Relaxed structures from a DFT study of self-trapped holes (a peroxide at charge +2) in amorphous Ga-Zn oxide (Ga:Zn = 2:1)

They can include metastable forms and reference structures, such as a clean host or a free molecule. Learned potentials proposed many of the starting structures, and made any amorphous part.

A periodic cell (Ga48O96Zn24, charge +2), relaxed in r2SCAN:
168
Lattice="12.6909 0 0 0 12.6909 0 0 0 12.6909" pbc="T T T"
Ga 10.428 1.962 0.066
O 3.793 2.763 0.095
Ga 10.386 11.493 0.112
O 11.616 0.419 0.18
O 3.295 6.117 0.29
O 5.404 9.268 0.33
O 8.263 9.893 0.311
Ga 7.652 0.678 0.528
Ga 5.552 3.094 0.472
Ga 7.519 5.565 0.564
O 7.34 7.379 0.558
Ga 8.995 8.224 0.649
Zn 0.97 10.355 0.568
O 1.103 4.122 0.773
O 3.589 12.011 0.95
O 8.866 1.933 1.044
O 2.613 9.144 0.972
Ga 4.114 10.271 1.139
Ga 2.389 2.91 1.223
O 12.346 8.937 1.305
O 11.513 5.828 1.477
O 11.34 2.63 1.579
O 1.55 1.365 1.75
Ga 12.253 4.172 1.796
Ga 0.205 7.203 1.823
O 10.093 10.803 1.805
Zn 5.95 8.128 1.912
O 7.124 12.246 1.909
Ga 3.258 5.792 2.069
Ga 8.155 10.654 2.132
O 0.646 11.577 2.221
Ga 12.481 0.598 2.294
O 6.003 3.185 2.303
O 8.039 5.426 2.314
O 9.657 8.128 2.344
Ga 2.769 0.111 2.434
O 3.224 3.968 2.613
O 1.812 6.779 2.674
Ga 11.116 9.238 2.667
Zn 9.678 2.02 2.805
O 4.625 6.917 2.783
O 4.271 1.145 2.921
Zn 2.962 8.451 2.938
O 7.081 9.319 2.928
O 10.711 0.44 2.988
O 4.301 9.937 2.958
Zn 5.848 0.038 3.255
Ga 7.304 4.08 3.264
Ga 4.516 2.901 3.435
O 12.65 4.239 3.548
Zn 8.978 6.721 3.547
O 12.021 7.62 3.614
O 8.491 2.87 4.001
Ga 0.895 10.858 4.002
O 8.61 11.021 4.021
O 0.301 1.081 4.108
O 11.587 10.386 4.114
Ga 10.28 11.771 4.119
O 2.489 11.999 4.072
O 1.643 9.167 4.199
O 9.974 5.37 4.488
Zn 11.774 5.779 4.478
Zn 5.239 6.271 4.476
Ga 12.583 2.768 4.577
Zn 3.992 10.857 4.643
O 6.634 4.946 4.733
Ga 7.728 9.495 4.656
Ga 0.583 7.916 5.003
O 5.021 2.93 5.146
O 8.417 7.858 5.072
O 5.427 12.353 5.143
Ga 9.442 3.852 5.278
O 3.564 5.486 5.45
O 10.925 2.719 5.473
Zn 1.412 0.376 5.589
O 0.647 6.173 5.58
O 1.179 3.197 5.786
Ga 1.917 4.905 5.89
O 0.787 11.21 5.915
O 10.396 12.328 5.91
Zn 4.845 1.334 6.14
O 6.617 9.932 6.109
Ga 6.475 3.765 6.23
O 5.418 7.25 6.155
O 3.69 9.852 6.242
Zn 11.697 10.288 6.294
Ga 10.889 1.263 6.594
O 9.704 9.745 6.627
O 2.961 0.971 6.675
O 8.386 4.071 6.74
Ga 9.179 7.986 6.744
O 0.047 8.64 6.659
Ga 5.165 8.933 6.737
Ga 6.291 11.68 6.673
Ga 4.378 5.986 7.04
Zn 1.898 9.989 7.043
O 6.469 2.07 7.1
O 10.539 6.788 7.131
O 7.911 12.381 7.107
O 0.002 1.096 7.156
Ga 9.463 11.388 7.449
Ga 0.994 2.858 7.649
O 5.592 4.72 7.577
O 2.053 4.46 7.726
O 2.627 1.808 7.889
Zn 9.081 5.45 7.863
Ga 7.883 1.391 8.033
O 9.756 1.534 8.025
Ga 11.971 7.616 8.039
O 11.457 11.206 8.09
O 5.091 11.819 8.091
O 8.138 7.265 8.173
O 3.333 6.783 8.303
Ga 0.052 12.448 8.471
O 5.34 8.721 8.607
Zn 3.326 0.159 8.697
O 12.246 3.305 8.695
O 1.974 9.16 8.763
O 1.695 11.797 8.894
Ga 1.978 5.754 9.01
O 0.267 6.399 8.988
Ga 6.659 7.565 9.26
O 9.105 11.059 9.267
Ga 5.963 4.357 9.366
Ga 3.583 8.443 9.35
Zn 10.996 2.051 9.49
Zn 11.77 4.955 9.533
O 11.105 8.412 9.52
O 7.603 3.581 9.609
O 7.359 0.788 9.698
O 9.823 5.428 9.68
Zn 10.843 10.346 9.756
Ga 5.082 11.288 9.883
O 12.035 0.499 10.012
O 5.89 6.08 10.038
O 4.784 3.192 10.126
Zn 9.435 7.528 10.056
Ga 1.863 10.42 10.247
O 4.303 0.246 10.427
O 3.745 10.173 10.4
Ga 8.101 11.988 10.425
Zn 5.802 1.6 10.492
O 2.112 4.79 10.6
O 7.642 8.334 10.616
Ga 8.955 4.072 10.679
Zn 3.024 3.048 10.878
O 3.511 7.474 10.893
O 6.582 10.997 10.894
O 10.09 2.638 11.096
O 1.148 9.142 11.414
Ga 0.364 0.481 11.522
O 1.77 1.67 11.49
O 11.933 4.904 11.5
Zn 4.69 6.039 11.625
O 11.217 10.436 11.626
Zn 11.996 8.58 11.671
O 1.424 11.675 11.761
Ga 6.84 9.417 11.89
Zn 3.105 0.231 11.977
Ga 1.018 5.234 11.984
O 10.23 7.556 12.082
O 8.879 12.437 12.085
O 9.029 4.956 12.335
Ga 2.388 7.878 12.279
O 6.328 1.609 12.41
Ga 10.699 5.803 12.486
O 6.033 4.769 12.582
O 0.757 6.939 12.632

A periodic cell (Ga48O96Zn24, charge +2), relaxed in HSE06:
168
Lattice="12.6909 0 0 0 12.6909 0 0 0 12.6909" pbc="T T T"
Ga 10.438 1.961 0.057
O 3.798 2.777 0.104
Ga 10.385 11.504 0.102
O 11.609 0.419 0.156
O 3.298 6.123 0.29
O 5.41 9.282 0.333
O 8.257 9.889 0.316
Ga 7.655 0.676 0.523
Ga 5.556 3.102 0.473
Ga 7.527 5.566 0.575
O 7.343 7.375 0.572
Zn 0.981 10.355 0.567
Ga 8.989 8.227 0.654
O 1.106 4.114 0.767
O 8.881 1.914 1.033
O 2.617 9.144 0.97
O 3.582 12.003 0.959
Ga 4.114 10.267 1.147
Ga 2.393 2.91 1.227
O 12.348 8.939 1.301
O 11.53 5.822 1.473
O 11.341 2.633 1.563
O 1.56 1.367 1.768
Ga 12.26 4.163 1.787
Ga 0.209 7.209 1.816
O 10.089 10.809 1.79
Zn 5.95 8.138 1.916
O 7.137 12.255 1.913
Ga 3.26 5.797 2.064
Ga 8.159 10.659 2.129
O 0.643 11.576 2.229
Ga 12.5 0.591 2.322
O 6.005 3.195 2.302
O 8.04 5.425 2.321
O 9.662 8.136 2.342
Ga 2.784 0.118 2.44
O 3.232 3.973 2.607
O 1.812 6.779 2.661
Ga 11.117 9.246 2.655
Zn 9.687 2.016 2.79
O 4.623 6.911 2.788
O 4.282 1.149 2.921
Zn 2.958 8.449 2.939
O 7.088 9.329 2.928
O 10.73 0.44 2.998
O 4.302 9.929 2.958
Zn 5.866 0.054 3.264
Ga 7.306 4.082 3.268
Ga 4.52 2.906 3.429
O 12.639 4.218 3.538
Zn 8.986 6.725 3.555
O 12.026 7.623 3.603
O 8.507 2.882 3.986
Ga 0.9 10.853 4.002
O 8.62 11.017 4.016
O 0.313 1.089 4.117
O 11.587 10.385 4.104
Ga 10.285 11.768 4.117
O 2.491 11.996 4.066
O 1.637 9.162 4.203
Zn 11.786 5.774 4.439
O 9.982 5.377 4.504
Zn 5.219 6.256 4.488
Ga 12.578 2.767 4.588
Zn 3.992 10.855 4.642
O 6.628 4.938 4.732
Ga 7.73 9.5 4.651
Ga 0.569 7.918 5
O 5.034 2.927 5.133
O 8.415 7.87 5.077
O 5.429 12.353 5.146
Ga 9.445 3.855 5.274
O 10.918 2.71 5.471
O 3.558 5.47 5.475
Zn 1.414 0.369 5.597
O 0.649 6.176 5.56
O 1.158 3.213 5.797
Ga 1.905 4.912 5.905
O 0.79 11.203 5.908
O 10.388 12.326 5.906
Zn 4.846 1.342 6.136
O 6.607 9.929 6.097
Ga 6.48 3.767 6.232
O 5.399 7.24 6.163
O 3.699 9.843 6.239
Zn 11.698 10.29 6.298
Ga 10.883 1.257 6.59
O 9.704 9.745 6.636
O 2.95 1.009 6.682
O 8.389 4.081 6.729
Ga 9.169 7.993 6.749
O 0.039 8.633 6.657
Ga 5.167 8.922 6.736
Ga 6.282 11.67 6.67
Zn 1.906 9.971 7.034
O 6.483 2.068 7.087
Ga 4.377 5.975 7.056
O 10.523 6.801 7.144
O 7.903 12.366 7.101
O 12.681 1.092 7.155
Ga 9.461 11.388 7.442
Ga 0.98 2.86 7.65
O 5.591 4.709 7.582
O 2.039 4.457 7.732
O 2.597 1.785 7.882
Zn 9.075 5.459 7.866
Ga 7.878 1.369 8.021
O 9.748 1.522 8.015
Ga 11.961 7.616 8.04
O 11.454 11.213 8.086
O 5.09 11.82 8.087
O 8.129 7.273 8.174
O 3.332 6.766 8.32
Ga 0.051 12.447 8.469
O 5.336 8.708 8.602
Zn 3.315 0.154 8.707
O 12.236 3.302 8.694
O 1.985 9.155 8.761
O 1.687 11.788 8.895
Ga 1.967 5.748 9.012
O 0.26 6.393 8.972
Ga 6.657 7.566 9.267
O 9.103 11.076 9.259
Ga 5.963 4.357 9.373
Ga 3.585 8.435 9.353
Zn 10.988 2.042 9.484
Zn 11.768 4.952 9.54
O 11.101 8.411 9.521
O 7.6 3.599 9.634
O 7.354 0.787 9.688
O 9.819 5.43 9.685
Zn 10.828 10.343 9.746
Ga 5.082 11.287 9.875
O 12.055 0.51 10.005
O 5.884 6.081 10.03
O 4.784 3.192 10.127
Zn 9.434 7.521 10.063
Ga 1.869 10.411 10.242
O 4.306 0.237 10.427
O 3.747 10.176 10.384
Ga 8.095 11.99 10.416
Zn 5.801 1.6 10.501
O 2.101 4.796 10.604
O 7.632 8.328 10.627
Ga 8.959 4.08 10.689
Zn 3.024 3.057 10.891
O 3.525 7.492 10.906
O 6.584 10.988 10.874
O 10.097 2.65 11.096
O 1.152 9.141 11.412
Ga 0.369 0.478 11.519
O 1.776 1.661 11.507
O 11.934 4.918 11.506
Zn 4.697 6.05 11.63
O 11.205 10.442 11.617
Zn 11.991 8.598 11.672
O 1.422 11.67 11.752
Ga 6.84 9.426 11.891
Zn 3.102 0.213 11.975
Ga 1.015 5.238 11.991
O 10.227 7.555 12.095
O 8.865 12.427 12.077
O 9.034 4.964 12.342
Ga 2.389 7.879 12.28
O 6.335 1.617 12.418
Ga 10.701 5.808 12.494
O 6.043 4.773 12.592
O 0.764 6.94 12.632

A periodic cell (Ga48O96Zn24, charge +1, net moment 1 μB), relaxed in r2SCAN:
168
Lattice="12.6909 0 0 0 12.6909 0 0 0 12.6909" pbc="T T T"
Ga 10.451 1.997 0.092
Ga 10.413 11.521 0.127
O 11.613 0.439 0.209
O 3.89 2.334 0.151
O 3.257 6.133 0.256
O 5.401 9.268 0.337
O 8.248 9.878 0.319
Ga 7.695 0.673 0.528
Ga 5.548 3.015 0.477
Ga 7.473 5.526 0.603
O 7.314 7.34 0.59
Zn 1.023 10.41 0.569
Ga 8.955 8.201 0.667
O 1.153 4.197 0.802
Ga 2.269 2.74 0.857
O 2.618 9.136 1.004
O 3.615 11.999 0.976
O 8.906 1.907 1.087
Ga 4.121 10.259 1.177
O 12.341 8.929 1.31
O 11.543 5.822 1.508
O 11.344 2.691 1.592
O 1.534 1.334 1.823
Ga 0.21 7.208 1.835
O 10.097 10.809 1.81
Ga 12.324 4.181 1.852
Zn 5.931 8.116 1.922
O 7.15 12.238 1.9
Ga 3.229 5.709 2.02
Ga 8.169 10.645 2.132
O 0.621 11.52 2.236
O 6.057 3.094 2.301
O 8.037 5.392 2.341
Ga 12.532 0.551 2.387
O 3.272 3.895 2.435
O 9.653 8.119 2.354
Ga 2.828 0.132 2.457
O 1.808 6.732 2.65
Ga 11.118 9.228 2.68
Zn 9.736 2.041 2.836
O 4.598 6.87 2.754
O 7.092 9.307 2.924
O 10.756 0.446 3.033
O 4.315 1.097 3.001
Zn 2.972 8.386 2.952
O 4.327 9.868 2.982
Zn 5.917 0.04 3.27
Ga 7.306 4.032 3.282
Ga 4.494 2.892 3.375
O 0 4.205 3.611
Zn 8.989 6.697 3.56
O 12.026 7.614 3.635
O 8.512 2.85 4.032
Ga 0.922 10.83 4.022
O 8.624 11.01 4.027
O 11.596 10.369 4.129
Ga 10.298 11.756 4.139
O 2.514 11.951 4.051
O 0.353 1.037 4.198
O 1.65 9.129 4.203
O 9.993 5.348 4.5
Zn 11.792 5.766 4.496
Zn 5.202 6.224 4.45
Ga 12.629 2.731 4.649
Ga 7.737 9.478 4.648
Zn 4.026 10.839 4.645
O 6.631 4.934 4.733
Ga 0.568 7.926 5.046
O 5.024 2.914 5.099
O 8.457 7.86 5.08
O 5.49 12.304 5.128
Ga 9.457 3.84 5.309
O 10.932 2.689 5.478
O 3.548 5.452 5.453
O 0.648 6.175 5.608
Zn 1.544 0.37 5.653
O 1.193 3.166 5.891
Ga 1.901 4.888 5.928
O 0.821 11.212 5.92
O 10.436 12.304 5.929
Zn 4.834 1.296 6.073
O 5.395 7.238 6.117
O 6.644 9.894 6.113
Ga 6.456 3.752 6.221
O 3.703 9.857 6.258
Zn 11.736 10.341 6.349
Ga 10.918 1.246 6.619
O 3.095 0.815 6.706
O 0.02 8.653 6.684
Ga 5.172 8.916 6.73
O 9.745 9.746 6.683
Ga 6.326 11.647 6.677
O 8.383 4.076 6.756
Ga 9.184 8 6.768
Ga 4.367 5.986 7.03
O 6.477 2.053 7.06
Zn 1.949 10.097 7.134
O 7.947 12.364 7.083
O 0.007 1.114 7.201
O 10.527 6.782 7.161
Ga 9.495 11.394 7.487
O 5.575 4.711 7.578
Ga 0.955 2.887 7.788
O 2.053 4.494 7.761
Zn 9.067 5.459 7.886
Ga 7.883 1.367 7.996
O 9.756 1.501 8.035
Ga 11.946 7.644 8.061
O 5.148 11.807 8.071
O 8.119 7.273 8.176
O 11.475 11.267 8.152
O 3.341 6.813 8.291
Ga 0.092 12.511 8.544
Zn 3.232 0.39 8.57
O 12.078 3.407 8.62
O 5.346 8.709 8.597
O 1.973 9.163 8.806
O 1.719 11.754 8.835
O 2.082 1.938 8.927
Ga 1.967 5.822 9.014
O 0.252 6.443 9.018
Ga 6.659 7.578 9.28
O 9.106 11.064 9.299
Ga 5.94 4.377 9.376
Ga 3.598 8.474 9.353
Zn 10.976 2.084 9.502
O 11.078 8.431 9.539
O 7.573 3.597 9.646
Zn 11.726 5.018 9.56
O 7.344 0.799 9.666
O 9.772 5.465 9.724
Zn 10.857 10.358 9.789
Ga 5.05 11.375 9.848
O 12.099 0.597 10.073
O 5.886 6.094 10.062
Zn 9.429 7.543 10.106
O 4.748 3.253 10.182
O 4.247 0.334 10.336
Ga 1.909 10.487 10.266
Zn 2.829 2.962 10.418
O 3.778 10.2 10.403
Ga 8.085 12.012 10.426
Zn 5.803 1.655 10.464
O 2.09 4.817 10.582
O 7.626 8.363 10.637
Ga 8.929 4.084 10.712
O 3.485 7.49 10.88
O 6.543 11.059 10.905
O 10.069 2.65 11.119
O 11.919 4.915 11.522
O 1.167 9.26 11.48
Ga 0.389 0.564 11.609
Zn 4.646 6.008 11.608
O 11.253 10.456 11.654
O 1.639 1.928 11.797
Zn 12.015 8.603 11.784
O 1.539 11.824 11.751
Ga 6.814 9.476 11.883
Zn 3.261 0.388 12.035
Ga 1.014 5.264 11.979
O 10.217 7.545 12.12
O 8.895 12.425 12.08
O 6.443 1.629 12.344
Ga 2.388 7.907 12.283
O 9.006 4.948 12.378
Ga 10.685 5.79 12.536
O 5.968 4.731 12.638
O 0.732 6.986 12.595

A periodic cell (Ga48O96Zn24, charge +1, net moment 1 μB), relaxed in HSE06:
168
Lattice="12.6909 0 0 0 12.6909 0 0 0 12.6909" pbc="T T T"
Ga 10.462 1.998 0.083
Ga 10.415 11.531 0.116
O 11.611 0.441 0.184
O 3.903 2.302 0.213
O 3.26 6.141 0.261
O 5.409 9.287 0.34
O 8.245 9.87 0.319
Ga 7.703 0.673 0.523
Ga 5.548 3.014 0.495
Ga 7.476 5.522 0.613
O 7.317 7.332 0.601
Zn 1.054 10.424 0.57
Ga 8.949 8.199 0.67
Ga 2.255 2.713 0.831
O 1.161 4.183 0.791
O 2.627 9.14 1.007
O 3.608 11.993 1.001
O 8.924 1.891 1.077
Ga 4.125 10.259 1.188
O 12.343 8.927 1.307
O 11.562 5.814 1.503
O 11.347 2.698 1.575
O 1.533 1.328 1.837
Ga 12.338 4.172 1.841
Ga 0.216 7.208 1.831
O 10.096 10.808 1.791
Zn 5.932 8.122 1.922
O 7.163 12.242 1.896
Ga 3.235 5.713 2.02
Ga 8.175 10.647 2.123
O 0.614 11.513 2.244
O 6.059 3.088 2.317
O 8.031 5.385 2.349
Ga 12.542 0.54 2.404
O 9.656 8.122 2.35
Ga 2.837 0.143 2.476
O 3.283 3.914 2.452
O 1.809 6.731 2.641
Ga 11.116 9.232 2.667
Zn 9.746 2.039 2.822
O 4.598 6.873 2.763
O 7.099 9.316 2.918
O 10.766 0.439 3.03
O 4.317 1.098 3.038
Zn 2.977 8.379 2.953
O 4.333 9.862 2.984
Zn 5.925 0.045 3.262
Ga 7.308 4.028 3.291
Ga 4.492 2.901 3.381
O 12.685 4.193 3.602
Zn 8.988 6.697 3.565
O 12.03 7.619 3.621
O 8.529 2.857 4.024
Ga 0.926 10.811 4.015
O 8.634 11.005 4.016
O 11.594 10.365 4.117
Ga 10.302 11.752 4.135
O 2.503 11.946 4.055
O 0.343 1.056 4.197
O 1.652 9.117 4.208
O 9.994 5.349 4.502
Zn 11.792 5.765 4.455
Zn 5.183 6.214 4.467
Ga 7.741 9.48 4.636
Zn 4.017 10.827 4.642
Ga 12.63 2.744 4.664
O 6.623 4.926 4.734
Ga 0.558 7.92 5.038
O 5.009 2.932 5.109
O 8.451 7.868 5.079
O 5.506 12.288 5.126
Ga 9.46 3.843 5.309
O 10.934 2.693 5.484
O 3.54 5.452 5.478
O 0.643 6.171 5.58
Zn 1.459 0.348 5.657
O 1.206 3.159 5.897
Ga 1.889 4.893 5.928
O 0.82 11.184 5.915
O 10.434 12.305 5.919
Zn 4.911 1.293 6.033
O 5.378 7.228 6.133
O 6.641 9.88 6.1
Ga 6.462 3.768 6.232
O 3.711 9.849 6.26
Zn 11.729 10.33 6.349
Ga 10.915 1.243 6.612
O 3.125 0.742 6.673
O 8.384 4.091 6.748
O 0.013 8.639 6.677
Ga 5.174 8.906 6.734
O 9.739 9.747 6.682
Ga 6.335 11.623 6.674
Ga 9.166 8.006 6.768
O 6.506 2.058 7.041
Ga 4.357 5.979 7.051
Zn 1.949 10.055 7.125
O 7.948 12.351 7.074
O 0.006 1.096 7.185
O 10.505 6.789 7.152
Ga 9.5 11.394 7.482
O 5.567 4.703 7.592
Ga 0.944 2.911 7.804
O 2.008 4.535 7.756
Zn 9.063 5.472 7.887
Ga 7.886 1.344 7.986
O 9.754 1.487 8.024
Ga 11.917 7.642 8.05
O 11.468 11.271 8.146
O 5.163 11.805 8.06
O 8.101 7.279 8.167
O 3.341 6.812 8.312
Ga 0.078 12.512 8.546
O 12.05 3.412 8.599
O 5.347 8.703 8.596
Zn 3.187 0.386 8.66
O 2.121 1.981 8.847
O 1.983 9.161 8.814
O 1.697 11.751 8.846
Ga 1.942 5.85 9.012
O 0.227 6.455 9.012
Ga 6.658 7.578 9.285
O 9.105 11.083 9.29
Ga 5.936 4.38 9.392
Ga 3.606 8.477 9.365
Zn 10.968 2.084 9.496
O 11.043 8.435 9.506
Zn 11.721 5.017 9.563
O 7.344 0.801 9.658
O 7.565 3.611 9.675
O 9.763 5.468 9.729
Zn 10.84 10.346 9.781
Ga 5.061 11.377 9.836
O 12.113 0.612 10.069
O 5.883 6.098 10.061
Zn 9.427 7.537 10.118
O 4.748 3.263 10.204
Ga 1.914 10.48 10.27
O 4.277 0.323 10.363
Zn 2.808 2.989 10.353
O 3.783 10.212 10.383
Ga 8.082 12.017 10.418
Zn 5.809 1.666 10.481
O 2.075 4.844 10.575
O 7.618 8.355 10.646
Ga 8.93 4.093 10.721
O 3.507 7.516 10.902
O 6.553 11.049 10.884
O 10.075 2.664 11.119
O 11.921 4.927 11.525
O 1.175 9.262 11.488
Ga 0.402 0.564 11.602
Zn 4.651 6.015 11.616
O 11.244 10.462 11.644
O 1.544 11.823 11.748
O 1.66 1.913 11.799
Zn 12.018 8.63 11.838
Ga 6.816 9.482 11.881
Ga 1.013 5.269 11.984
Zn 3.279 0.395 12.055
O 10.22 7.545 12.133
O 8.887 12.417 12.073
Ga 2.393 7.907 12.291
O 6.454 1.64 12.359
O 9.01 4.958 12.384
Ga 10.689 5.793 12.541
O 0.741 6.987 12.6
O 5.971 4.728 12.662
